Orthorhombic Cs2NiPo2 from first principles

The starting structure is a guess, made by putting other elements into a structure that learned potentials had estimated from like compounds, and scaling its cell.

How was it computed?
Structure relaxed by r2SCAN in our DFT code. Also run on that structure: the hybrid HSE06 (VASP) and the hybrid HSE12 (our DFT code). Relaxed separately: PBEsol (our DFT code).

Computing times, on virtual CPUs of a shared AMD EPYC server
Method | k-points | One run
r2SCAN (our DFT code) | 7×7×7 | 1.7 min on 1 CPU
r2SCAN (VASP) | 7×7×7 | not given
PBEsol (our DFT code) | 7×7×7 | 71 s on 1 CPU
r2SCAN+rVV10 (our DFT code) | 7×7×7 | 60 s on 1 CPU
HSE06 (VASP) | 4×4×4 | not given
HSE12 (our DFT code) | 4×4×4 | 1.7 min on 2 CPUs
One run is the wall time to compute the 5-atom cell from scratch, at fixed geometry with those k-points, plus any analysis of its bands, orbitals and charges, which differs between methods. Semilocal runs correct the energies, forces and stresses of HSE12 (our DFT code) for a coarse k-mesh, and a single run's time leaves them out.

The properties listed below are for a state with no moment on Ni. Spin-orbit coupling splits the 6p bands of Po by 2 eV or more, so the gaps, masses and densities of states of a method without it are rough. HSE12 is a refit of the screened hybrid HSE06, with more exact exchange.

Where are the atoms?
The crystal is orthorhombic (Immm). Its primitive cell in fractional coordinates:
a, b, c = 4.01, 7.496, 7.496 Å; α, β, γ = 78.82°, 74.49°, 105.51°
Ni 0.5 0 0
Cs 0 0.3012 0.3012
Cs 0 0.6988 0.6988
Po 0.2006 0.2006 0.7994
Po 0.7994 0.7994 0.2006

What does the calculation predict?
Band gap (eV): r2SCAN gives 0.53, HSE06 gives 1.20, PBEsol gives 0.20, HSE12 gives 1.45
Formation energy (eV/atom): r2SCAN gives −0.636, PBEsol gives −0.483
Volume per atom (Å³): r2SCAN gives 40.10, PBEsol gives 38.02
Harmonic-mean electron mass (m_e): r2SCAN gives 0.656, HSE12 gives 0.584
Harmonic-mean hole mass (m_e): HSE12 gives 0.51
Highest TO phonon at Γ (cm⁻¹): PBEsol gives 218

In r2SCAN the gap is indirect; the valence edge is mainly Ni d. The machine-learned potential PET-MAD-S 1.6+D3(BJ) has no result, as it shrinks the cell's volume by over 3%, and such a cell with this element isn't given.

What is known of its stability?
At 0 K, PBEsol finds almost no stiffness against one strain.